Relaxed structures from a DFT study of an O vacancy holding one H in amorphous In-Zn oxide (In:Zn = 1:2)

They can include metastable forms and reference structures, such as a clean host or a free molecule. Learned potentials proposed many of the starting structures, and made any amorphous part.

A periodic cell (HIn24O83Zn48, charge +1), relaxed in r2SCAN:
156
Lattice="12.4378 0 0 0 12.4378 0 0 0 12.4378" pbc="T T T"
In 12.311 12.25 0.027
O 12.321 2.03 0.086
Zn 4.933 7.351 0.067
O 2.005 0.249 0.227
O 7.197 0.172 0.244
In 11.408 8.393 0.159
In 2.08 2.395 0.326
O 10.175 12.291 0.406
O 4.524 10.752 0.905
Zn 8.562 1.472 0.989
O 7.491 9.872 1.118
Zn 10.235 5.523 1.155
O 3.751 3.054 1.522
O 8.439 4.719 1.492
O 9.841 7.522 1.539
Zn 5.805 3.166 1.556
O 1.661 6.028 1.631
Zn 6.288 11.398 1.558
Zn 2.829 11.63 1.562
Zn 1.72 8.058 1.715
Zn 11.714 2.591 1.873
Zn 7.087 6.06 1.908
In 3.674 5.405 1.985
O 4.531 7.488 2.003
O 12.286 8.586 2.037
O 12.361 11.937 2.153
Zn 4.056 9.336 2.259
O 10.044 1.764 2.356
O 7.339 2.292 2.385
O 11.208 4.44 2.374
O 5.644 4.907 2.434
O 2.219 9.946 2.432
Zn 10.428 12.274 2.44
O 1.171 2.621 2.515
In 8.525 9.005 2.685
Zn 0.345 10.235 2.993
O 2.959 0.378 3.225
In 9.018 3.508 3.153
In 0.717 4.91 3.248
Zn 11.126 7.517 3.21
O 9.434 10.872 3.229
Zn 0.998 0.699 3.275
O 7.317 7.411 3.276
O 6.009 12.047 3.32
In 3.191 2.558 3.61
O 2.805 4.695 3.836
Zn 5.477 7.713 3.816
Zn 6.447 1.445 3.873
Zn 4.248 11.614 4.031
O 4.792 9.57 4.139
O 12.416 6.608 4.251
O 9.707 8.234 4.312
O 5.146 2.8 4.449
Zn 5.975 4.614 4.362
O 7.923 4.773 4.501
O 12.297 0.646 4.767
O 12.118 9.893 4.831
Zn 8.501 6.705 4.895
O 9.767 2.719 5.016
O 2.59 7.735 5.011
H 10.072 5.92 5.085
O 5.206 6.315 5.123
In 9.957 10.136 5.122
Zn 6.7 11.367 5.1
O 0.228 4.056 5.2
Zn 0.735 8.206 5.183
Zn 9.332 0.91 5.324
Zn 11.68 2.359 5.274
Zn 3.258 5.957 5.329
O 7.437 0.754 5.407
O 7.811 9.876 5.525
O 2.746 2.078 5.738
In 3.623 9.338 5.897
Zn 0.173 11.542 5.85
O 4.801 11.77 5.934
O 2.165 10.914 6.068
Zn 8.403 3.865 6.166
In 11.562 5.665 6.167
Zn 2.978 0.269 6.289
O 10.082 11.876 6.264
Zn 4.65 3.005 6.381
In 1.543 3.514 6.815
O 6.339 4.173 6.842
O 3.382 4.643 6.835
O 7.788 7.062 6.798
Zn 6.024 6.095 6.877
O 12.346 7.526 6.858
O 12 2.378 7.245
In 7.101 9.031 7.245
Zn 7.114 1.092 7.298
O 9.881 4.811 7.298
O 5.095 9.578 7.649
O 8.39 2.532 7.654
O 2.631 8.57 7.681
O 5.22 1.611 7.771
O 0.088 11.588 7.801
O 7.325 11.558 7.921
O 0.651 5.13 7.954
In 5.052 11.773 8.089
Zn 1.375 7.001 8.153
In 1.846 10.488 8.245
In 10.334 3.061 8.315
Zn 8.788 6.104 8.268
Zn 11.476 8.423 8.251
In 9.513 11.818 8.261
O 3.015 12.343 8.366
Zn 3.783 5.323 8.645
O 5.291 6.692 8.587
In 0.256 1.017 8.668
O 10.382 9.99 8.746
O 1.801 2.503 8.75
In 6.614 3.467 8.807
Zn 3.67 2.027 9.096
O 10.218 7.134 9.118
O 10.43 1.091 9.229
In 4.008 8.281 9.207
O 7.468 8.783 9.323
O 0.562 9.103 9.34
O 4.61 3.798 9.503
Zn 0.94 4.069 9.666
O 7.597 5.191 9.689
O 2.608 6.565 9.66
O 7.11 1.718 9.843
Zn 9.333 8.726 9.813
Zn 7.108 10.681 9.785
Zn 11.88 10.678 9.891
O 11.374 3.948 9.993
Zn 6.564 7.002 10.118
O 2.913 10.322 10.284
O 5.489 11.567 10.271
O 8.722 11.618 10.337
Zn 11.026 5.896 10.407
O 0.542 12.327 10.389
Zn 8.837 1.173 10.497
Zn 2.594 12.287 10.734
O 5.172 8.443 10.933
O 3.785 1.456 11.017
Zn 1.474 9.22 11.119
In 5.833 1.081 11.322
O 1.891 4.032 11.382
Zn 4.403 4.039 11.396
Zn 10.991 2.87 11.511
Zn 4.544 10.245 11.477
O 12.311 6.812 11.551
O 9.536 8.99 11.703
O 9.124 2.607 11.827
In 7.913 4.449 11.781
O 9.629 5.749 11.759
In 1.915 6.158 11.771
O 12.248 10.169 11.827
O 6.117 3.239 12.056
O 6.894 6.541 12.224
O 3.978 5.646 12.307
Zn 8.583 7.422 12.334
O 2.429 8.147 12.337
In 8.767 10.93 12.308

A periodic cell (HIn24O83Zn48, charge +1), relaxed in HSE06:
156
Lattice="12.4378 0 0 0 12.4378 0 0 0 12.4378" pbc="T T T"
In 12.313 12.258 0.036
O 12.291 2.037 0.109
Zn 4.908 7.331 0.05
In 11.412 8.402 0.148
O 7.19 0.179 0.232
O 1.994 0.297 0.243
In 2.022 2.43 0.381
O 10.186 12.273 0.399
O 4.527 10.757 0.898
Zn 8.535 1.489 0.983
O 7.522 9.89 1.117
Zn 10.218 5.527 1.182
O 3.724 3.061 1.527
O 8.433 4.708 1.5
O 9.844 7.525 1.532
Zn 5.792 3.175 1.555
O 1.656 6.016 1.631
Zn 6.294 11.398 1.553
Zn 2.839 11.649 1.553
Zn 1.708 8.051 1.69
Zn 11.687 2.595 1.892
Zn 7.078 6.057 1.9
In 3.659 5.401 1.974
O 4.509 7.487 1.991
O 12.278 8.585 2.021
O 12.362 11.943 2.155
Zn 4.047 9.341 2.252
O 10.014 1.758 2.354
O 7.32 2.298 2.393
O 11.218 4.446 2.382
O 5.626 4.918 2.423
O 2.213 9.947 2.395
Zn 10.425 12.264 2.419
O 1.159 2.62 2.528
In 8.541 8.998 2.666
Zn 0.347 10.23 2.978
O 2.969 0.382 3.229
In 8.997 3.492 3.159
Zn 11.136 7.536 3.223
O 9.441 10.857 3.223
Zn 1.003 0.693 3.286
In 0.712 4.921 3.256
O 7.315 7.425 3.254
O 6.024 12.03 3.326
In 3.182 2.564 3.616
O 2.795 4.696 3.822
Zn 5.469 7.708 3.797
Zn 6.437 1.433 3.876
Zn 4.263 11.611 4.035
O 4.763 9.557 4.141
Zn 5.976 4.61 4.343
O 12.423 6.613 4.255
O 9.698 8.241 4.304
O 5.134 2.8 4.439
O 7.925 4.765 4.497
O 12.314 0.65 4.786
O 12.113 9.888 4.825
Zn 8.496 6.709 4.887
O 9.776 2.712 5.008
H 10.092 5.909 5.078
O 5.212 6.309 5.11
O 2.589 7.733 5.073
In 9.954 10.139 5.108
Zn 6.712 11.374 5.123
O 0.238 4.067 5.213
Zn 0.733 8.202 5.211
Zn 9.332 0.908 5.336
Zn 11.692 2.364 5.284
Zn 3.268 5.949 5.318
O 7.441 0.766 5.41
O 7.829 9.887 5.571
O 2.736 2.081 5.731
In 3.62 9.344 5.908
Zn 0.183 11.529 5.854
O 4.812 11.765 5.939
O 2.177 10.908 6.075
Zn 8.422 3.868 6.165
In 11.57 5.663 6.164
Zn 2.992 0.273 6.302
O 10.08 11.862 6.263
Zn 4.652 3.005 6.376
In 1.551 3.513 6.819
O 3.384 4.636 6.833
O 7.785 7.052 6.795
O 6.345 4.16 6.852
Zn 6.029 6.076 6.862
O 12.342 7.508 6.88
In 7.098 9.002 7.242
Zn 7.108 1.118 7.299
O 12.001 2.384 7.259
O 9.899 4.812 7.299
O 5.112 9.568 7.635
O 8.398 2.549 7.663
O 2.645 8.596 7.711
O 5.212 1.604 7.759
O 0.12 11.598 7.809
O 7.332 11.596 7.924
O 0.671 5.117 7.956
Zn 1.388 6.991 8.149
In 5.063 11.768 8.081
In 10.337 3.061 8.308
Zn 8.806 6.104 8.265
Zn 11.491 8.422 8.281
In 1.867 10.503 8.263
In 9.507 11.81 8.252
O 3.041 12.33 8.351
Zn 3.792 5.307 8.644
O 5.301 6.683 8.577
In 0.249 1.018 8.662
O 1.801 2.486 8.742
O 10.393 10.007 8.749
In 6.618 3.481 8.813
Zn 3.681 2.02 9.093
O 10.215 7.142 9.133
O 10.413 1.082 9.202
In 4.023 8.251 9.193
O 7.477 8.78 9.309
O 0.571 9.127 9.342
O 4.621 3.795 9.509
Zn 0.931 4.042 9.663
O 7.605 5.184 9.695
O 2.619 6.555 9.653
O 7.101 1.735 9.836
Zn 9.34 8.75 9.809
Zn 7.114 10.682 9.761
Zn 11.895 10.696 9.895
O 11.361 3.938 9.986
Zn 6.566 6.992 10.115
O 2.89 10.378 10.319
O 5.497 11.558 10.252
O 8.719 11.61 10.338
Zn 11.016 5.893 10.421
O 0.521 12.364 10.4
Zn 8.827 1.17 10.475
Zn 2.577 12.325 10.758
O 5.15 8.436 10.918
O 3.819 1.451 11.004
Zn 1.482 9.24 11.125
In 5.843 1.068 11.3
O 1.847 4.026 11.402
Zn 4.405 4.002 11.408
Zn 10.979 2.865 11.505
Zn 4.539 10.249 11.46
O 12.306 6.817 11.555
O 9.544 8.99 11.702
O 9.112 2.601 11.814
In 7.914 4.442 11.787
O 9.626 5.724 11.773
In 1.905 6.146 11.764
O 12.253 10.179 11.835
O 6.131 3.236 12.062
O 6.898 6.546 12.215
O 3.961 5.621 12.301
Zn 8.602 7.409 12.326
O 2.418 8.12 12.316
In 8.777 10.933 12.299

A periodic cell (HIn24O83Zn48, charge +1), relaxed in r2SCAN:
156
Lattice="12.4378 0 0 0 12.4378 0 0 0 12.4378" pbc="T T T"
Zn 4.49 7.538 0.027
O 12.317 1.976 0.051
In 11.497 8.268 0.199
In 12.349 12.208 0.154
O 2.025 0.218 0.331
In 2.111 2.365 0.281
O 10.256 12.088 0.482
O 6.529 0.882 0.71
O 4.633 10.744 0.849
Zn 8.395 1.569 1.068
Zn 10.293 5.47 1.131
O 7.741 10.093 1.131
Zn 5.86 2.937 1.441
Zn 6.409 11.512 1.431
O 3.761 3.002 1.503
O 8.483 4.764 1.483
O 1.647 5.904 1.643
O 9.881 7.499 1.551
Zn 2.999 11.662 1.619
Zn 11.679 2.463 1.828
Zn 7.028 6.063 1.775
Zn 1.903 7.949 1.785
In 3.692 5.29 1.963
O 4.307 7.481 2.019
O 12.41 8.368 2.073
O 9.996 1.659 2.312
O 5.677 4.816 2.317
Zn 4.151 9.423 2.27
O 2.271 9.937 2.34
O 12.285 11.917 2.318
O 11.206 4.337 2.36
O 1.151 2.547 2.526
Zn 10.266 12.136 2.499
O 7.404 2.464 2.63
In 8.571 9.022 2.712
Zn 0.398 10.137 2.819
O 7.203 7.481 3.115
Zn 1.091 0.627 3.237
In 9.145 3.56 3.151
Zn 11.105 7.409 3.184
O 3.107 0.337 3.288
In 0.722 4.757 3.251
O 6.258 12.004 3.321
In 3.258 2.514 3.612
O 9.377 10.816 3.598
O 2.821 4.638 3.831
Zn 5.383 7.7 3.795
Zn 6.516 1.443 3.979
O 4.755 9.547 4.144
Zn 4.591 11.634 4.133
Zn 6.095 4.562 4.218
O 12.181 6.338 4.333
O 9.668 8.006 4.314
O 5.203 2.81 4.471
O 8.056 4.885 4.522
O 12.226 9.606 4.639
Zn 7.583 11.367 4.627
Zn 8.172 6.844 4.85
O 2.633 7.652 4.931
O 9.954 2.777 4.961
O 0.476 0.725 5.051
O 5.299 6.23 5.057
Zn 0.762 7.856 5.087
H 0.537 10.051 5.223
Zn 11.781 2.268 5.31
O 0.33 3.963 5.262
Zn 3.352 5.887 5.299
O 7.794 9.691 5.478
O 7.333 0.651 5.567
In 9.985 9.705 5.581
Zn 9.163 1.202 5.67
O 2.84 2.103 5.736
In 3.424 9.428 5.811
Zn 2.364 0.207 5.964
O 1.524 10.679 6.023
O 4.045 11.571 5.955
Zn 12.068 11.797 6.033
O 10.114 12 6.121
Zn 8.391 3.903 6.161
In 11.742 5.511 6.333
Zn 4.685 2.912 6.381
In 1.669 3.474 6.843
O 7.71 7.112 6.8
O 6.408 4.139 6.867
O 3.465 4.659 6.856
Zn 5.992 6.089 6.882
O 12.427 7.435 6.855
O 9.932 4.846 7.171
O 12.047 2.251 7.32
In 7.096 9.181 7.309
O 8.576 2.35 7.401
Zn 7.066 0.935 7.584
O 2.599 8.613 7.645
O 5.083 9.689 7.686
O 5.054 1.463 7.775
Zn 11.191 8.572 7.79
O 0.7 5.078 7.99
O 7.7 11.495 8.009
O 12.067 11.589 7.997
In 4.559 11.806 7.996
Zn 8.79 6.169 8.173
In 1.5 10.366 8.156
In 9.827 11.874 8.212
O 2.448 12.277 8.207
In 10.367 3.026 8.29
Zn 1.268 7.084 8.303
Zn 3.741 5.414 8.648
O 5.309 6.729 8.613
In 0.496 0.947 8.728
O 1.871 2.558 8.787
In 6.616 3.612 8.852
O 10.253 7.187 8.968
In 4.025 8.373 9.138
Zn 3.718 2.146 9.18
O 0.268 9.052 9.25
O 10.346 1.175 9.414
O 7.5 8.847 9.382
O 4.619 3.892 9.501
O 7.053 1.752 9.615
O 7.737 5.206 9.626
Zn 0.875 4.034 9.689
O 2.59 6.643 9.671
Zn 9.429 8.76 9.708
Zn 7.058 10.802 9.736
O 9.962 10.649 9.886
O 11.318 3.952 9.964
O 5.273 11.612 10.034
Zn 11.861 10.648 10.137
Zn 6.562 7.125 10.188
O 2.838 10.264 10.231
Zn 11.022 5.941 10.304
Zn 8.724 1.173 10.497
O 0.557 12.296 10.496
Zn 2.557 12.211 10.81
O 5.127 8.49 10.932
O 3.733 1.384 10.988
Zn 1.486 9.144 11.101
O 7.762 12.008 11.078
In 5.849 0.999 11.2
Zn 10.958 2.708 11.401
O 1.791 3.991 11.391
Zn 4.623 4.215 11.387
O 12.362 6.807 11.43
Zn 4.54 10.318 11.394
O 9.741 5.713 11.738
O 9.665 8.76 11.657
In 8.003 4.47 11.76
In 1.863 6.063 11.782
O 9.087 2.563 11.867
O 6.215 3.323 11.93
O 12.398 10.074 11.999
In 9.05 10.731 12.039
O 6.95 6.502 12.127
O 3.933 5.663 12.3
Zn 8.632 7.333 12.342
O 2.451 8.054 12.325

A periodic cell (HIn24O83Zn48, charge +1), relaxed in HSE06:
156
Lattice="12.4378 0 0 0 12.4378 0 0 0 12.4378" pbc="T T T"
Zn 4.465 7.507 0.006
O 12.276 1.979 0.073
In 11.505 8.281 0.19
In 12.358 12.212 0.157
O 2.016 0.276 0.34
In 2.016 2.41 0.377
O 10.288 12.049 0.478
O 6.528 0.874 0.683
O 4.635 10.749 0.834
Zn 8.362 1.601 1.058
O 7.765 10.108 1.135
Zn 10.273 5.482 1.158
Zn 5.841 2.967 1.432
Zn 6.405 11.513 1.433
O 3.727 3.014 1.516
O 8.47 4.77 1.501
O 1.63 5.89 1.647
O 9.896 7.508 1.551
Zn 3.013 11.69 1.596
Zn 11.628 2.463 1.843
Zn 7.005 6.073 1.766
Zn 1.895 7.946 1.764
In 3.667 5.293 1.961
O 4.285 7.481 2.009
O 12.411 8.373 2.055
Zn 4.138 9.423 2.249
O 9.949 1.644 2.308
O 5.647 4.837 2.315
O 2.272 9.958 2.295
O 12.293 11.926 2.318
O 11.191 4.334 2.377
O 1.121 2.555 2.532
Zn 10.266 12.121 2.487
O 7.375 2.487 2.62
In 8.574 9.022 2.704
Zn 0.413 10.14 2.805
O 7.198 7.496 3.108
In 9.126 3.552 3.157
Zn 11.118 7.44 3.2
O 3.108 0.356 3.281
Zn 1.094 0.627 3.255
In 0.704 4.76 3.26
O 6.242 11.998 3.326
In 3.261 2.523 3.627
O 9.364 10.807 3.6
O 2.804 4.635 3.823
Zn 5.37 7.699 3.784
Zn 6.513 1.44 3.966
O 4.717 9.539 4.135
Zn 4.575 11.623 4.136
Zn 6.096 4.559 4.201
O 12.17 6.329 4.342
O 9.655 8.02 4.304
O 5.199 2.811 4.47
O 8.053 4.871 4.531
O 12.243 9.584 4.616
Zn 7.583 11.375 4.631
Zn 8.17 6.838 4.834
O 9.97 2.768 4.941
O 2.632 7.646 4.965
O 0.489 0.721 5.07
O 5.304 6.226 5.051
Zn 0.759 7.839 5.102
H 0.531 10.023 5.202
Zn 11.798 2.274 5.33
O 0.347 3.969 5.279
Zn 3.362 5.875 5.291
O 7.355 0.669 5.543
O 7.783 9.703 5.503
In 9.957 9.704 5.59
Zn 9.188 1.193 5.674
O 2.843 2.109 5.735
In 3.402 9.428 5.805
Zn 2.372 0.209 5.983
O 1.511 10.659 6.034
O 4.034 11.544 5.963
Zn 12.088 11.77 6.038
O 10.141 11.995 6.128
Zn 8.408 3.892 6.17
Zn 4.701 2.903 6.383
In 11.762 5.498 6.351
In 1.689 3.477 6.849
O 7.713 7.101 6.793
O 6.428 4.117 6.905
O 3.475 4.652 6.854
Zn 6.005 6.064 6.871
O 12.433 7.412 6.867
O 9.955 4.839 7.178
O 12.059 2.247 7.336
In 7.095 9.148 7.308
O 8.618 2.333 7.391
Zn 7.08 0.96 7.57
O 2.62 8.637 7.658
O 5.106 9.683 7.692
O 5.062 1.424 7.754
Zn 11.204 8.574 7.783
O 0.721 5.064 7.992
O 7.74 11.539 8
O 12.084 11.596 8.014
In 4.562 11.784 7.997
Zn 8.807 6.169 8.17
In 1.512 10.372 8.16
In 9.848 11.881 8.211
O 2.456 12.272 8.187
In 10.383 3.016 8.288
Zn 1.272 7.094 8.316
Zn 3.743 5.41 8.647
O 5.311 6.721 8.598
In 0.518 0.941 8.721
O 1.882 2.547 8.78
In 6.596 3.649 8.898
O 10.256 7.196 8.975
In 4.046 8.358 9.119
Zn 3.736 2.123 9.159
O 0.287 9.065 9.245
O 10.342 1.18 9.416
O 7.507 8.844 9.367
O 4.603 3.886 9.507
O 7.041 1.787 9.618
O 7.73 5.227 9.639
Zn 0.876 4.006 9.69
O 2.596 6.642 9.67
Zn 9.427 8.763 9.719
Zn 7.094 10.819 9.697
O 9.974 10.645 9.869
O 11.319 3.946 9.957
O 5.305 11.588 10.009
Zn 11.872 10.66 10.133
Zn 6.564 7.121 10.185
O 2.843 10.306 10.25
Zn 11.009 5.938 10.319
Zn 8.713 1.194 10.48
O 0.558 12.325 10.503
Zn 2.555 12.248 10.83
O 3.793 1.356 10.948
O 5.11 8.47 10.915
Zn 1.508 9.169 11.103
O 7.784 12.01 11.064
In 5.865 0.967 11.18
Zn 10.939 2.702 11.386
O 1.777 3.979 11.414
Zn 4.554 4.144 11.407
Zn 4.557 10.31 11.372
O 12.351 6.796 11.452
O 9.675 8.777 11.667
In 7.989 4.487 11.779
O 9.732 5.699 11.752
In 1.847 6.054 11.782
O 9.068 2.581 11.858
O 6.21 3.357 11.939
O 12.412 10.079 11.992
In 9.055 10.74 12.035
O 6.961 6.524 12.138
O 3.904 5.636 12.302
Zn 8.656 7.334 12.346
O 2.439 8.033 12.31

A periodic cell (HIn24O83Zn48, charge +1), relaxed in r2SCAN:
156
Lattice="12.4378 0 0 0 12.4378 0 0 0 12.4378" pbc="T T T"
O 12.369 1.968 0.078
Zn 4.433 7.585 0.066
In 2.187 2.342 0.19
In 11.514 8.276 0.213
In 12.385 12.205 0.169
O 2.061 0.188 0.273
O 10.284 12.044 0.451
O 6.542 0.854 0.694
O 4.604 10.735 0.871
Zn 8.401 1.544 1.043
O 7.718 10.027 1.043
Zn 10.273 5.493 1.198
Zn 5.865 2.946 1.443
Zn 6.415 11.475 1.378
O 3.76 3.003 1.496
O 8.477 4.728 1.456
O 9.882 7.513 1.524
O 1.637 5.91 1.644
Zn 2.961 11.668 1.639
Zn 7.038 6.024 1.729
Zn 11.713 2.498 1.837
Zn 1.876 7.955 1.833
In 3.683 5.291 1.963
O 4.268 7.491 2.051
O 12.396 8.409 2.1
O 10.019 1.66 2.272
O 5.671 4.823 2.315
Zn 4.114 9.437 2.307
O 12.287 11.908 2.326
O 11.209 4.36 2.402
O 2.239 9.951 2.385
Zn 10.268 12.131 2.461
O 7.409 2.441 2.605
O 1.158 2.569 2.572
In 8.543 8.976 2.635
Zn 0.396 10.149 2.985
In 9.144 3.532 3.134
O 7.183 7.446 3.068
Zn 1.035 0.673 3.245
Zn 11.132 7.481 3.246
O 3.074 0.333 3.327
In 0.722 4.806 3.28
O 6.23 12.003 3.258
O 9.281 10.815 3.497
In 3.234 2.535 3.594
O 2.825 4.673 3.844
Zn 5.389 7.703 3.784
Zn 6.492 1.437 3.946
Zn 4.588 11.63 4.111
Zn 6.072 4.583 4.231
O 4.758 9.547 4.168
O 9.615 7.996 4.29
O 5.193 2.814 4.439
O 12.251 6.439 4.398
O 8.047 4.879 4.49
Zn 7.497 11.334 4.57
O 12.026 9.713 4.728
Zn 8.151 6.826 4.842
O 9.957 2.749 4.941
O 2.529 7.709 5.02
O 0.481 0.658 5.081
O 5.273 6.264 5.073
O 0.301 3.952 5.239
Zn 0.672 8.11 5.247
Zn 11.787 2.201 5.334
Zn 3.304 5.959 5.309
In 9.915 9.797 5.419
O 7.346 0.626 5.508
O 7.746 9.68 5.453
Zn 9.191 1.136 5.584
O 2.838 2.124 5.725
Zn 2.437 0.205 5.794
Zn 12.27 11.426 5.809
In 3.471 9.438 5.864
O 4.194 11.679 5.968
O 10.183 11.976 6.025
Zn 8.405 3.869 6.103
O 1.76 10.738 6.123
Zn 4.673 2.939 6.348
In 11.745 5.532 6.286
In 1.663 3.507 6.813
O 6.405 4.168 6.815
O 7.715 7.105 6.813
O 3.46 4.694 6.854
Zn 5.968 6.101 6.901
O 12.205 7.502 7.004
O 9.941 4.843 7.123
O 12.032 2.31 7.319
In 7.092 9.187 7.308
O 8.54 2.338 7.357
Zn 7.106 0.881 7.512
O 2.579 8.574 7.689
Zn 11.367 9.148 7.65
O 5.062 9.679 7.688
O 5.109 1.551 7.778
O 12.154 11.538 7.878
O 0.694 5.134 7.958
O 7.716 11.452 7.967
In 4.621 11.864 7.997
Zn 8.679 6.021 8.146
In 9.892 11.839 8.098
In 1.639 10.423 8.233
In 10.314 3.029 8.281
Zn 1.236 7.124 8.32
H 10.895 7.079 8.337
O 2.574 12.323 8.497
In 0.476 0.942 8.64
O 1.868 2.569 8.74
Zn 3.761 5.418 8.656
O 5.358 6.744 8.673
In 6.623 3.468 8.75
O 10.227 6.997 9.048
Zn 3.707 2.184 9.179
In 4.008 8.362 9.174
O 0.26 9.127 9.219
O 10.348 1.131 9.32
O 7.564 8.846 9.375
O 4.67 3.907 9.493
O 7.961 4.855 9.545
O 7.083 1.659 9.607
Zn 0.895 4.035 9.643
Zn 9.525 8.78 9.592
O 2.592 6.628 9.684
Zn 7.094 10.825 9.724
O 9.993 10.66 9.826
O 11.349 3.872 9.957
O 5.293 11.621 10.041
O 2.853 10.203 10.244
Zn 11.88 10.701 10.154
Zn 6.538 7.289 10.255
Zn 11.114 5.778 10.436
Zn 8.766 1.099 10.459
O 0.518 12.347 10.465
Zn 2.559 12.258 10.688
O 3.744 1.447 11.004
O 5.112 8.528 10.979
O 7.797 11.967 11.092
In 5.86 1.023 11.2
Zn 1.495 9.166 11.156
Zn 11.003 2.632 11.404
O 1.768 4.001 11.366
Zn 4.739 4.299 11.361
O 12.393 6.837 11.415
Zn 4.534 10.369 11.409
O 9.72 8.714 11.559
In 8.063 4.396 11.697
O 9.13 2.492 11.837
O 9.778 5.665 11.777
In 1.88 6.055 11.783
O 6.247 3.305 11.937
O 7.006 6.454 12.017
O 12.405 10.08 11.997
In 9.088 10.677 12.007
O 3.957 5.681 12.302
Zn 8.679 7.3 12.271
O 2.433 8.049 12.367

A periodic cell (HIn24O83Zn48, charge +1), relaxed in HSE06:
156
Lattice="12.4378 0 0 0 12.4378 0 0 0 12.4378" pbc="T T T"
Zn 4.465 7.517 0.014
O 12.276 1.978 0.107
In 11.518 8.302 0.201
In 12.377 12.215 0.173
O 2.025 0.292 0.316
In 1.996 2.427 0.407
O 10.3 12.021 0.447
O 6.556 0.83 0.646
O 4.617 10.73 0.817
Zn 8.362 1.577 1.026
O 7.745 10.047 1.046
Zn 10.244 5.528 1.232
Zn 5.832 2.98 1.429
Zn 6.407 11.476 1.391
O 3.722 3.031 1.516
O 8.462 4.755 1.509
O 9.898 7.544 1.527
Zn 3.005 11.697 1.578
O 1.625 5.916 1.653
Zn 6.995 6.062 1.736
Zn 1.88 7.973 1.779
Zn 11.638 2.494 1.878
In 3.659 5.306 1.968
O 4.271 7.491 2.016
O 12.41 8.421 2.073
O 9.949 1.648 2.271
O 5.639 4.844 2.315
Zn 4.11 9.434 2.261
O 2.247 9.984 2.318
O 12.29 11.932 2.327
O 11.202 4.371 2.41
O 1.129 2.558 2.545
Zn 10.266 12.122 2.453
O 7.365 2.467 2.586
In 8.546 8.99 2.641
Zn 0.413 10.16 2.957
In 9.112 3.525 3.15
O 7.182 7.474 3.086
O 3.11 0.368 3.257
Zn 1.095 0.629 3.271
In 0.697 4.836 3.293
Zn 11.163 7.551 3.275
O 6.207 11.996 3.272
O 9.272 10.816 3.503
In 3.242 2.54 3.627
O 2.795 4.662 3.832
Zn 5.37 7.703 3.774
Zn 6.491 1.434 3.934
O 4.715 9.535 4.138
Zn 4.545 11.629 4.104
Zn 6.073 4.572 4.203
O 9.609 8.013 4.284
O 12.236 6.444 4.423
O 5.193 2.816 4.455
O 8.04 4.849 4.523
Zn 7.5 11.36 4.588
O 12.016 9.692 4.683
Zn 8.162 6.814 4.816
O 10 2.742 4.907
O 5.267 6.241 5.049
O 0.527 0.636 5.098
O 2.53 7.688 5.071
Zn 11.829 2.193 5.321
O 0.32 3.961 5.251
Zn 3.306 5.932 5.304
Zn 0.676 8.123 5.28
In 9.914 9.803 5.426
O 7.374 0.666 5.49
O 7.756 9.703 5.47
Zn 9.226 1.139 5.59
O 2.842 2.114 5.732
Zn 12.277 11.404 5.803
In 3.464 9.424 5.856
Zn 2.425 0.192 5.989
O 4.16 11.617 5.962
O 10.222 11.977 6.027
Zn 8.417 3.851 6.141
O 1.719 10.639 6.13
In 11.773 5.527 6.312
Zn 4.698 2.906 6.367
In 1.679 3.493 6.823
O 3.473 4.664 6.843
O 7.71 7.079 6.782
O 6.447 4.122 6.901
Zn 5.976 6.053 6.859
O 12.218 7.484 7.038
O 9.965 4.835 7.161
O 8.65 2.303 7.339
O 12.088 2.276 7.307
In 7.107 9.13 7.282
Zn 7.128 0.96 7.517
Zn 11.405 9.167 7.643
O 5.095 9.634 7.647
O 5.123 1.473 7.748
O 2.613 8.579 7.728
O 7.763 11.523 7.945
O 12.164 11.525 7.906
O 0.716 5.103 7.962
In 4.656 11.81 7.972
Zn 8.708 6.048 8.138
In 9.908 11.856 8.092
In 1.666 10.415 8.246
In 10.398 2.998 8.25
Zn 1.244 7.133 8.347
O 2.564 12.338 8.269
H 10.928 7.092 8.354
In 0.522 0.914 8.633
Zn 3.719 5.384 8.649
O 5.326 6.678 8.614
O 1.878 2.552 8.751
In 6.559 3.609 8.887
O 10.249 7.007 9.049
Zn 3.722 2.094 9.131
In 4.069 8.302 9.127
O 0.299 9.133 9.24
O 10.376 1.137 9.332
O 7.578 8.803 9.328
O 4.583 3.868 9.512
O 7.088 1.773 9.602
O 7.727 5.177 9.639
Zn 9.521 8.78 9.605
Zn 0.91 3.998 9.668
O 2.579 6.599 9.694
Zn 7.164 10.802 9.656
O 10.01 10.656 9.803
O 11.351 3.882 9.95
O 5.363 11.553 9.971
Zn 11.896 10.72 10.141
Zn 6.581 7.103 10.188
O 2.849 10.331 10.266
Zn 8.766 1.154 10.424
Zn 11.076 5.779 10.464
O 0.557 12.366 10.47
Zn 2.562 12.3 10.796
O 3.847 1.35 10.925
O 5.127 8.462 10.911
O 7.83 11.987 11.026
In 5.906 0.95 11.148
Zn 1.535 9.216 11.153
Zn 4.583 10.318 11.348
Zn 10.953 2.657 11.394
O 1.773 3.979 11.42
Zn 4.537 4.12 11.412
O 12.364 6.803 11.469
O 9.722 8.745 11.569
O 9.079 2.549 11.82
In 7.996 4.452 11.782
O 9.73 5.665 11.795
In 1.866 6.058 11.784
O 6.209 3.347 11.939
O 12.42 10.097 11.991
In 9.079 10.703 11.995
O 6.986 6.515 12.122
O 3.919 5.638 12.307
Zn 8.677 7.341 12.297
O 2.448 8.043 12.324
